Relaxed point defects in Cd3ZnTe4 (I-42m)

Each is one defect in a periodic cell, named by the atoms that it adds and removes. Nearby atoms may have rearranged, and its site needn't be the most stable one. Unless it was free, the lattice is the bulk crystal's, which may come from another functional.

One Cd vacancy (Cd47Te64Zn16, charge -2), relaxed in r2SCAN+rVV10:
127
Lattice="0 -12.8187 -12.7911 -12.8187 0 -12.7911 12.8187 0 -12.7911" pbc="T T T"
Te 1.522 -11.301 -33.564
Cd 3.179 -9.641 -32.005
Te -1.516 -11.305 -30.465
Te 4.888 -11.292 -30.451
Te 1.528 -7.934 -30.452
Cd -3.208 -12.814 -28.789
Cd -0.006 -9.614 -28.791
Cd 6.432 -9.636 -28.756
Cd 3.185 -6.392 -28.756
Te -4.738 -11.148 -27.114
Te 1.68 -11.141 -27.119
Te 8.119 -11.141 -27.104
Te -1.677 -8.09 -27.114
Te 4.731 -8.091 -27.114
Te 1.674 -4.709 -27.107
Zn -3.212 -9.615 -25.588
Zn 3.209 -9.614 -25.578
Cd -0.002 -6.379 -25.569
Cd 6.411 -6.412 -25.552
Zn 9.693 -9.693 -25.477
Zn 3.124 -3.141 -25.483
Te 1.52 -1.519 -24.251
Te 11.307 -11.306 -24.247
Te -8.125 -11.136 -24.056
Te 4.719 -4.721 -24.05
Te -1.685 -11.136 -24.045
Te 4.733 -11.14 -24.047
Te -4.726 -8.097 -24.047
Te 1.683 -8.093 -24.046
Te 8.105 -8.103 -24.049
Te -1.683 -4.705 -24.05
Cd 9.707 -12.71 -22.486
Cd 12.71 -9.701 -22.487
Cd 0.111 -3.119 -22.493
Cd 3.12 -0.116 -22.488
Cd 3.208 -12.813 -22.368
Cd -6.434 -9.638 -22.4
Cd 0.006 -9.614 -22.366
Cd 6.426 -9.615 -22.372
Cd -3.187 -6.394 -22.397
Cd 3.208 -6.399 -22.373
Cd 9.616 -6.422 -22.374
Cd 6.398 -3.208 -22.374
Te -1.518 -1.526 -20.771
Te -4.882 -11.287 -20.712
Te 1.522 -11.299 -20.7
Te 7.95 -11.317 -20.735
Te -7.936 -7.937 -20.72
Te -1.534 -7.94 -20.71
Te 4.882 -7.941 -20.713
Te 11.315 -7.949 -20.734
Te -4.885 -4.887 -20.718
Te 1.506 -4.871 -20.739
Te 7.942 -4.88 -20.712
Te 4.873 -1.508 -20.734
Zn 6.409 -12.813 -19.188
Cd 9.614 -9.615 -19.203
Zn -6.411 -6.412 -19.187
Zn 0.007 -6.409 -19.191
Zn 6.41 -6.41 -19.188
Zn 12.811 -6.408 -19.186
Cd -3.181 -3.182 -19.214
Cd 3.204 -3.207 -19.204
Zn 0.002 -0.003 -19.244
Zn 6.411 -0.009 -19.185
Cd -3.183 -9.641 -19.136
Cd 3.205 -9.615 -19.15
Cd 9.614 -3.204 -19.145
Te 7.936 -7.935 -17.659
Te -7.931 -4.892 -17.651
Te -1.527 -4.888 -17.662
Te 4.887 -4.883 -17.66
Te -4.887 -1.531 -17.661
Te 1.52 -1.519 -17.672
Te -1.513 -11.304 -17.6
Te 4.876 -11.32 -17.638
Te -4.889 -7.931 -17.65
Te 1.504 -7.939 -17.64
Te 11.32 -4.876 -17.633
Te 7.947 -1.497 -17.631
Cd 6.398 -9.616 -15.995
Cd -3.183 -6.431 -15.964
Cd 3.206 -6.418 -15.993
Cd 9.616 -6.399 -15.99
Cd -6.433 -3.185 -15.965
Cd 0.007 -3.208 -16
Cd 6.424 -3.202 -15.991
Cd 3.21 -0.009 -15.996
Cd 3.115 -12.71 -15.879
Cd 0.112 -9.694 -15.882
Cd 12.708 -3.117 -15.868
Cd 9.707 -0.107 -15.869
Te -1.678 -8.12 -14.316
Te 4.727 -8.092 -14.326
Te -4.732 -4.732 -14.326
Te 1.675 -4.735 -14.323
Te 8.095 -4.725 -14.323
Te -8.126 -1.683 -14.318
Te -1.679 -1.681 -14.328
Te 4.736 -1.677 -14.32
Te 1.529 -11.285 -14.126
Te 11.288 -1.532 -14.111
Zn 3.137 -9.679 -12.893
Zn 9.681 -3.142 -12.876
Cd -0.001 -6.45 -12.782
Cd 6.41 -6.409 -12.798
Zn -3.21 -3.209 -12.79
Zn 3.207 -3.209 -12.796
Cd -6.458 -0.005 -12.783
Cd -0.001 -0.001 -12.781
Cd 6.452 -0.002 -12.777
Te 1.685 -8.122 -11.264
Te -1.68 -4.731 -11.26
Te 4.725 -4.726 -11.255
Te -4.733 -1.681 -11.261
Te 1.685 -1.685 -11.254
Te 8.122 -1.686 -11.257
Cd 3.184 -6.432 -9.609
Cd -0.008 -3.209 -9.577
Cd 6.428 -3.187 -9.604
Cd -3.21 -0.008 -9.579
Te 1.532 -4.883 -7.921
Te -1.524 -1.524 -7.911
Te 4.879 -1.536 -7.918
Cd 3.178 -3.183 -6.345
Zn -0.002 -0.003 -6.344
Te 1.512 -1.518 -4.808
